Relaxed structures: Fm-3m Al(111) on Fm-3m ScB12(110)

17 cells of Al(111) on 3 of ScB12(110), with [2-31] along [001]; the film is strained by +1.6% and −1.9% in the plane and +0.4% along its normal. The learned potential PET-MAD placed the film on the substrate, for up to three pairs of terminations. DFT then relaxed up to 6 Å on each side of the interface, with the rest of the substrate held and the rest of the film rigid, and the same atoms of each slab alone.

The interface (Al102B144Sc12), relaxed in r2SCAN+rVV10:
258
Lattice="0 7.3983 0 -15.6942 0 0 0 0 35.84" pbc="T T F"
Sc -15.509 0.001 6.702
Sc -10.278 0.001 6.702
Sc -5.047 0.001 6.702
B -13.64 3.696 6.703
B -8.408 3.696 6.703
B -3.177 3.696 6.703
B -12.033 3.702 6.787
B -6.802 3.702 6.787
B -1.57 3.702 6.787
B -11.192 2.266 7.142
B -5.961 2.266 7.142
B -0.73 2.266 7.142
B -11.191 5.135 7.141
B -5.96 5.135 7.141
B -0.729 5.135 7.141
B -14.778 2.587 7.256
B -9.546 2.587 7.256
B -4.315 2.587 7.256
B -14.776 4.817 7.258
B -9.545 4.817 7.258
B -4.314 4.817 7.258
B -13.345 0.004 7.377
B -8.113 0.004 7.377
B -2.882 0.004 7.377
B -12.07 1.009 7.965
B -6.838 1.009 7.965
B -1.607 1.009 7.965
B -12.07 6.394 7.963
B -6.839 6.394 7.963
B -1.607 6.394 7.963
B -10.781 3.701 8.073
B -5.55 3.701 8.073
B -0.319 3.701 8.073
B -13.851 1.398 8.153
B -8.62 1.398 8.153
B -3.388 1.398 8.153
B -13.85 6.004 8.155
B -8.619 6.004 8.155
B -3.387 6.004 8.155
B -14.699 0.001 9.017
B -9.468 0.001 9.017
B -4.236 0.001 9.017
B -11.188 0.001 9.062
B -5.957 0.001 9.062
B -0.725 0.001 9.062
Sc -13.112 3.699 9.204
Sc -7.881 3.699 9.204
Sc -2.65 3.699 9.204
B -12.172 1.26 9.825
B -6.94 1.26 9.825
B -1.709 1.26 9.825
B -10.596 3.701 9.795
B -5.365 3.701 9.795
B -0.133 3.701 9.795
B -12.174 6.141 9.825
B -6.942 6.141 9.825
B -1.711 6.141 9.825
B -13.924 1.331 9.898
B -8.692 1.331 9.898
B -3.461 1.331 9.898
B -13.923 6.068 9.898
B -8.692 6.068 9.898
B -3.46 6.068 9.898
B -13.105 0.001 10.724
B -7.874 0.001 10.724
B -2.642 0.001 10.724
B -11.347 2.42 10.719
B -6.116 2.42 10.719
B -0.885 2.42 10.719
B -14.819 2.504 10.694
B -9.588 2.504 10.694
B -4.356 2.504 10.694
B -14.82 4.896 10.696
B -9.589 4.896 10.696
B -4.357 4.896 10.696
B -11.349 4.98 10.718
B -6.118 4.98 10.718
B -0.886 4.98 10.718
Sc -10.426 0 11.392
Sc -5.142 0.004 11.432
Sc -0.002 7.396 11.433
B -12.287 3.7 11.586
B -8.611 3.703 11.603
B -1.814 3.696 11.586
B -14 3.695 11.743
B -6.91 3.705 11.716
B -3.504 3.7 11.683
B -14.966 2.323 12.415
B -6.056 2.261 12.39
B -4.348 5.043 12.448
B -14.971 5.059 12.423
B -6.064 5.148 12.395
B -12.836 7.382 12.42
B -8.088 0.02 12.48
B -4.34 2.361 12.455
B -11.368 2.539 12.539
B -2.486 7.395 12.481
B -1.014 2.494 12.562
B -9.503 2.599 12.601
B -9.521 4.827 12.579
B -11.388 4.86 12.558
B -1.02 4.883 12.569
B -14.074 1.032 13.129
B -5.342 3.706 13.144
B -14.071 6.344 13.134
B -6.833 0.99 13.233
B -6.834 6.441 13.232
B -3.591 1.079 13.306
B -3.603 6.323 13.292
B -12.342 1.369 13.368
B -15.671 3.682 13.393
B -12.359 6.003 13.435
B -1.852 1.325 13.533
B -8.558 1.416 13.499
B -10.467 3.713 13.537
B -8.578 6.036 13.452
B -1.871 6.05 13.533
B -11.343 0.002 13.864
B -9.593 0.017 13.891
Sc -2.755 3.69 13.999
Sc -7.939 3.759 14.149
Sc -12.878 3.663 14.158
B -0.814 7.374 14.185
B -14.809 7.378 14.338
B -6.107 0.034 14.594
B -4.348 0.005 14.628
B -13.842 1.414 14.822
B -5.274 3.706 14.772
B -13.807 5.955 14.819
B -7.175 1.465 14.923
B -7.104 6.012 14.939
B -3.341 1.443 15.021
B -3.346 5.945 14.998
B -12.135 1.014 15.102
B -0.222 3.659 15.121
B -8.891 0.996 15.23
B -10.472 3.727 15.248
B -12.099 6.45 15.184
B -8.839 6.428 15.198
B -1.6 0.994 15.316
B -1.616 6.356 15.311
B -14.565 2.749 15.724
B -6.269 2.759 15.721
B -14.612 4.651 15.748
B -7.517 0.028 15.849
B -4.35 2.722 15.785
B -6.2 4.717 15.766
B -4.305 4.661 15.76
B -13.492 7.394 15.764
B -11.442 2.361 15.94
B -2.975 7.391 15.947
B -0.508 2.15 16.088
B -9.577 5.118 16.081
B -0.635 5.103 16.068
B -11.31 5.179 16.103
B -9.813 2.176 16.158
Al -13.012 3.695 17.291
Al -14.289 1.259 17.484
Al -7.661 4.507 17.491
Al -1.304 0.916 17.728
Al -3.235 3.059 17.705
Al -2.187 5.639 17.654
Al -15.01 5.982 17.66
Al -12.294 6.394 17.694
Al -9.515 6.662 17.717
Al -5.794 2.358 17.8
Al -0.612 3.525 17.76
Al -10.343 4.075 17.836
Al -5.013 5.145 17.786
Al -3.998 0.305 17.863
Al -11.247 1.456 17.855
Al -8.521 1.931 17.887
Al -6.761 7.222 17.869
Al -14.434 2.802 19.84
Al -15.34 0.211 19.947
Al -13.503 5.373 19.93
Al -12.637 0.581 20.008
Al -11.676 3.164 20.003
Al -6.11 4.033 19.988
Al -3.319 4.512 20.017
Al -0.552 4.981 20.041
Al -10.736 5.76 20.017
Al -7.96 6.177 20.019
Al -2.4 7.115 20.011
Al -9.783 0.979 20.093
Al -7.009 1.394 20.085
Al -4.228 1.899 20.053
Al -1.49 2.339 20.085
Al -8.845 3.596 20.05
Al -5.174 6.638 20.107
Al -8.259 0.428 22.325
Al -5.489 0.864 22.325
Al -2.72 1.299 22.325
Al -15.644 1.734 22.325
Al -12.874 2.169 22.325
Al -10.105 2.604 22.325
Al -7.335 3.04 22.325
Al -4.566 3.475 22.325
Al -1.796 3.91 22.325
Al -14.721 4.345 22.325
Al -11.951 4.78 22.325
Al -9.182 5.216 22.325
Al -6.412 5.651 22.325
Al -3.643 6.086 22.325
Al -0.873 6.521 22.325
Al -13.798 6.956 22.325
Al -11.028 7.392 22.325
Al -3.95 0.283 24.63
Al -1.181 0.719 24.63
Al -14.105 1.154 24.63
Al -11.336 1.589 24.63
Al -8.566 2.024 24.63
Al -5.797 2.459 24.63
Al -3.027 2.895 24.63
Al -0.258 3.33 24.63
Al -13.182 3.765 24.63
Al -10.413 4.2 24.63
Al -7.643 4.635 24.63
Al -4.874 5.071 24.63
Al -2.104 5.506 24.63
Al -15.029 5.941 24.63
Al -12.259 6.376 24.63
Al -9.49 6.811 24.63
Al -6.72 7.247 24.63
Al -15.356 0.128 26.929
Al -12.586 0.563 26.929
Al -9.817 0.999 26.929
Al -7.047 1.434 26.929
Al -4.278 1.869 26.929
Al -1.508 2.304 26.929
Al -14.433 2.739 26.929
Al -11.663 3.175 26.929
Al -8.894 3.61 26.929
Al -6.124 4.045 26.929
Al -3.354 4.48 26.929
Al -0.585 4.915 26.929
Al -13.509 5.351 26.929
Al -10.74 5.786 26.929
Al -7.97 6.221 26.929
Al -5.201 6.656 26.929
Al -2.431 7.091 26.929
Al -8.295 0.408 29.25
Al -5.525 0.844 29.25
Al -2.756 1.279 29.25
Al -15.68 1.714 29.25
Al -12.911 2.149 29.25
Al -10.141 2.584 29.25
Al -7.372 3.019 29.25
Al -4.602 3.455 29.25
Al -1.833 3.89 29.25
Al -14.757 4.325 29.25
Al -11.988 4.76 29.25
Al -9.218 5.195 29.25
Al -6.448 5.631 29.25
Al -3.679 6.066 29.25
Al -0.909 6.501 29.25
Al -13.834 6.936 29.25
Al -11.064 7.372 29.25

The strained slab of Fm-3m Al(111) alone (Al102), relaxed in r2SCAN+rVV10:
102
Lattice="0 7.3983 0 -15.6942 0 0 0 0 25.6" pbc="T T F"
Al -3.996 0.285 7.058
Al -1.226 0.72 7.058
Al -14.151 1.155 7.058
Al -11.381 1.59 7.058
Al -8.612 2.026 7.058
Al -5.842 2.461 7.058
Al -3.073 2.896 7.058
Al -0.303 3.331 7.058
Al -13.228 3.766 7.058
Al -10.458 4.201 7.058
Al -7.689 4.637 7.058
Al -4.919 5.072 7.058
Al -2.149 5.507 7.058
Al -15.074 5.942 7.058
Al -12.305 6.378 7.058
Al -9.535 6.813 7.058
Al -6.766 7.248 7.058
Al -15.387 0.144 9.351
Al -12.618 0.579 9.351
Al -9.848 1.014 9.351
Al -7.079 1.45 9.351
Al -4.309 1.885 9.351
Al -1.54 2.32 9.351
Al -14.464 2.755 9.351
Al -11.695 3.191 9.351
Al -8.925 3.626 9.351
Al -6.156 4.061 9.351
Al -3.386 4.496 9.351
Al -0.617 4.931 9.351
Al -13.541 5.367 9.351
Al -10.771 5.802 9.351
Al -8.002 6.237 9.351
Al -5.232 6.672 9.351
Al -2.463 7.107 9.351
Al -8.326 0.431 11.648
Al -5.556 0.866 11.648
Al -2.787 1.301 11.648
Al -0.017 1.737 11.648
Al -12.942 2.172 11.648
Al -10.172 2.607 11.648
Al -7.402 3.042 11.648
Al -4.633 3.477 11.648
Al -1.863 3.913 11.648
Al -14.788 4.348 11.648
Al -12.018 4.783 11.648
Al -9.249 5.218 11.648
Al -6.479 5.653 11.648
Al -3.71 6.089 11.648
Al -0.94 6.524 11.648
Al -13.865 6.959 11.648
Al -11.095 7.394 11.648
Al -4.017 0.286 13.953
Al -1.248 0.721 13.953
Al -14.173 1.156 13.953
Al -11.403 1.592 13.953
Al -8.633 2.027 13.953
Al -5.864 2.462 13.953
Al -3.094 2.897 13.953
Al -0.325 3.332 13.953
Al -13.249 3.768 13.953
Al -10.48 4.203 13.953
Al -7.71 4.638 13.953
Al -4.941 5.073 13.953
Al -2.171 5.508 13.953
Al -15.096 5.943 13.953
Al -12.326 6.379 13.953
Al -9.556 6.814 13.953
Al -6.787 7.249 13.953
Al -15.423 0.131 16.252
Al -12.653 0.566 16.252
Al -9.884 1.001 16.252
Al -7.114 1.436 16.252
Al -4.345 1.871 16.252
Al -1.575 2.307 16.252
Al -14.5 2.742 16.252
Al -11.73 3.177 16.252
Al -8.96 3.612 16.252
Al -6.191 4.047 16.252
Al -3.421 4.483 16.252
Al -0.652 4.918 16.252
Al -13.577 5.353 16.252
Al -10.807 5.788 16.252
Al -8.037 6.223 16.252
Al -5.268 6.659 16.252
Al -2.498 7.094 16.252
Al -8.362 0.411 18.573
Al -5.592 0.846 18.573
Al -2.823 1.281 18.573
Al -0.053 1.716 18.573
Al -12.978 2.152 18.573
Al -10.208 2.587 18.573
Al -7.439 3.022 18.573
Al -4.669 3.457 18.573
Al -1.899 3.892 18.573
Al -14.824 4.328 18.573
Al -12.055 4.763 18.573
Al -9.285 5.198 18.573
Al -6.515 5.633 18.573
Al -3.746 6.068 18.573
Al -0.976 6.504 18.573
Al -13.901 6.939 18.573
Al -11.131 7.374 18.573

The interface (Al102B144Sc12), relaxed in r2SCAN+rVV10:
258
Lattice="0 7.3983 0 -15.6942 0 0 0 0 35.84" pbc="T T F"
B -15.061 2.181 6.71
B -9.829 2.181 6.71
B -4.598 2.181 6.71
B -11.401 2.859 6.675
B -6.169 2.859 6.675
B -0.938 2.859 6.675
B -11.406 4.542 6.667
B -6.175 4.542 6.667
B -0.943 4.542 6.667
B -15.077 5.236 6.696
B -9.846 5.236 6.696
B -4.614 5.236 6.696
B -12.629 7.397 6.662
B -7.398 7.397 6.662
B -2.166 7.397 6.662
B -14.03 0.948 7.055
B -8.799 0.948 7.055
B -3.567 0.948 7.055
B -14.033 6.455 7.051
B -8.802 6.455 7.051
B -3.57 6.455 7.051
B -12.237 1.476 7.302
B -7.006 1.476 7.302
B -1.774 1.476 7.302
B -12.247 5.918 7.311
B -7.015 5.918 7.311
B -1.784 5.918 7.311
B -15.292 3.705 7.363
B -10.061 3.705 7.363
B -4.83 3.705 7.363
B -11.444 7.396 8.037
B -6.213 7.396 8.037
B -0.981 7.396 8.037
B -14.97 0.001 8.164
B -9.738 0.001 8.164
B -4.507 0.001 8.164
Sc -13.108 3.695 8.387
Sc -7.876 3.695 8.387
Sc -2.645 3.695 8.387
B -13.987 1.2 9.044
B -8.756 1.2 9.044
B -3.524 1.2 9.044
B -13.982 6.196 9.038
B -8.751 6.196 9.038
B -3.519 6.196 9.038
B -12.23 1.329 9.065
B -6.998 1.329 9.065
B -1.767 1.329 9.065
B -15.515 3.701 9.094
B -10.283 3.701 9.094
B -5.052 3.701 9.094
B -12.227 6.071 9.07
B -6.996 6.071 9.07
B -1.765 6.071 9.07
B -12.994 0 9.915
B -7.763 0 9.915
B -2.531 0 9.915
B -14.805 2.378 9.944
B -9.574 2.378 9.944
B -4.342 2.378 9.944
B -11.342 2.498 9.901
B -6.111 2.498 9.901
B -0.88 2.498 9.901
B -11.341 4.901 9.903
B -6.109 4.901 9.903
B -0.878 4.901 9.903
B -14.804 5.022 9.943
B -9.572 5.022 9.943
B -4.341 5.022 9.943
Sc -10.463 0 10.796
Sc -5.231 0 10.796
Sc 0 0 10.796
B -13.922 3.699 10.796
B -12.235 3.699 10.796
B -8.691 3.699 10.796
B -7.003 3.699 10.796
B -3.459 3.699 10.796
B -1.772 3.699 10.796
B -13.038 0 11.613
B -2.551 0 11.62
B -7.797 7.396 11.606
B -14.771 2.446 11.726
B -9.545 2.441 11.706
B -4.306 2.447 11.719
B -11.323 2.506 11.7
B -6.086 2.51 11.705
B -0.852 2.513 11.709
B -14.77 4.949 11.724
B -11.316 4.892 11.696
B -9.538 4.95 11.713
B -6.081 4.888 11.701
B -0.853 4.885 11.713
B -4.302 4.951 11.721
B -13.955 1.245 12.549
B -8.722 1.243 12.511
B -12.208 1.304 12.473
B -6.972 1.307 12.471
B -3.47 1.259 12.54
B -1.726 1.305 12.481
B -12.204 6.097 12.457
B -8.705 6.13 12.538
B -6.963 6.097 12.456
B -3.47 6.137 12.547
B -1.727 6.096 12.484
B -10.349 3.696 12.63
B -5.116 3.701 12.648
B -13.945 6.135 12.558
B -15.575 3.699 12.661
B -6.143 0.003 13.277
B -0.921 0.004 13.335
Sc -13.036 3.686 13.301
Sc -7.804 3.682 13.304
Sc -2.569 3.686 13.319
B -14.935 7.387 13.3
B -11.384 7.396 13.285
B -9.693 7.385 13.259
B -4.448 7.396 13.271
B -12.284 1.284 14.214
B -7.036 1.274 14.217
B -1.808 1.312 14.226
B -12.291 6.104 14.187
B -7.051 6.119 14.191
B -1.805 6.105 14.226
B -8.819 1.057 14.317
B -14.067 1.027 14.375
B -3.581 1.054 14.355
B -15.477 3.703 14.415
B -10.256 3.698 14.356
B -5.027 3.708 14.385
B -8.833 6.33 14.356
B -14.072 6.35 14.394
B -3.584 6.353 14.376
B -11.429 4.934 15.045
B -11.432 2.445 15.11
B -6.188 2.431 15.13
B -0.979 2.468 15.148
B -6.19 4.973 15.08
B -0.957 4.96 15.133
B -2.463 0.012 15.189
B -9.723 2.257 15.188
B -4.481 2.269 15.232
B -12.947 7.384 15.193
B -7.749 7.392 15.176
B -14.969 2.24 15.271
B -14.957 5.134 15.323
B -9.74 5.123 15.263
B -4.5 5.148 15.278
Sc -10.587 0.022 15.593
Sc -5.371 0.03 15.585
B -8.856 3.674 15.626
Sc -0.11 0.026 15.744
B -14.101 3.656 15.657
B -3.632 3.7 15.658
B -12.405 3.716 15.826
B -7.16 3.727 15.806
B -1.936 3.752 15.895
Al -9.243 2.153 17.341
Al -11.291 4.984 17.251
Al -6.103 5.01 17.348
Al -2.487 0.017 17.433
Al -3.462 4.973 17.438
Al -0.821 5.135 17.42
Al -12.955 7.266 17.406
Al -7.714 7.274 17.375
Al -14.489 2.107 17.509
Al -11.837 2.309 17.482
Al -6.651 2.341 17.515
Al -4.055 2.339 17.452
Al -1.366 2.422 17.541
Al -13.895 4.762 17.494
Al -8.699 4.794 17.526
Al -10.272 7.205 18.228
Al -5.098 7.361 18.198
Al -10.298 3.43 19.546
Al -4.719 4.266 19.73
Al -7.473 3.778 19.843
Al -0.988 7.285 19.804
Al -14.008 0.351 19.936
Al -8.44 1.182 19.916
Al -2.863 2.044 19.933
Al -0.1 2.495 19.949
Al -13.105 3.057 19.855
Al -1.945 4.616 19.921
Al -14.941 5.148 19.943
Al -12.123 5.643 19.892
Al -5.633 1.709 20.058
Al -9.277 5.885 20.132
Al -6.587 6.412 20.067
Al -3.644 6.79 20.142
Al -11.345 0.943 20.151
Al -9.627 0.205 22.279
Al -6.857 0.641 22.279
Al -4.088 1.076 22.279
Al -1.318 1.511 22.279
Al -14.243 1.946 22.279
Al -11.473 2.381 22.279
Al -8.704 2.817 22.279
Al -5.934 3.252 22.279
Al -3.164 3.687 22.279
Al -0.395 4.122 22.279
Al -13.319 4.557 22.279
Al -10.55 4.993 22.279
Al -7.78 5.428 22.279
Al -5.011 5.863 22.279
Al -2.241 6.298 22.279
Al -15.166 6.733 22.279
Al -12.396 7.168 22.279
Al -5.319 0.06 24.584
Al -2.549 0.496 24.584
Al -15.473 0.931 24.584
Al -12.704 1.366 24.584
Al -9.934 1.801 24.584
Al -7.165 2.236 24.584
Al -4.395 2.671 24.584
Al -1.626 3.107 24.584
Al -14.55 3.542 24.584
Al -11.781 3.977 24.584
Al -9.011 4.412 24.584
Al -6.242 4.848 24.584
Al -3.472 5.283 24.584
Al -0.703 5.718 24.584
Al -13.627 6.153 24.584
Al -10.858 6.588 24.584
Al -8.088 7.024 24.584
Al -13.954 0.34 26.883
Al -11.185 0.775 26.883
Al -8.415 1.211 26.883
Al -5.646 1.646 26.883
Al -2.876 2.081 26.883
Al -0.106 2.516 26.883
Al -13.031 2.951 26.883
Al -10.262 3.387 26.883
Al -7.492 3.822 26.883
Al -4.723 4.257 26.883
Al -1.953 4.692 26.883
Al -14.877 5.127 26.883
Al -12.108 5.563 26.883
Al -9.338 5.998 26.883
Al -6.569 6.433 26.883
Al -3.799 6.868 26.883
Al -1.03 7.303 26.883
Al -9.663 0.185 29.204
Al -6.893 0.621 29.204
Al -4.124 1.056 29.204
Al -1.354 1.491 29.204
Al -14.279 1.926 29.204
Al -11.509 2.361 29.204
Al -8.74 2.796 29.204
Al -5.97 3.232 29.204
Al -3.201 3.667 29.204
Al -0.431 4.102 29.204
Al -13.356 4.537 29.204
Al -10.586 4.973 29.204
Al -7.817 5.408 29.204
Al -5.047 5.843 29.204
Al -2.277 6.278 29.204
Al -15.202 6.713 29.204
Al -12.432 7.148 29.204
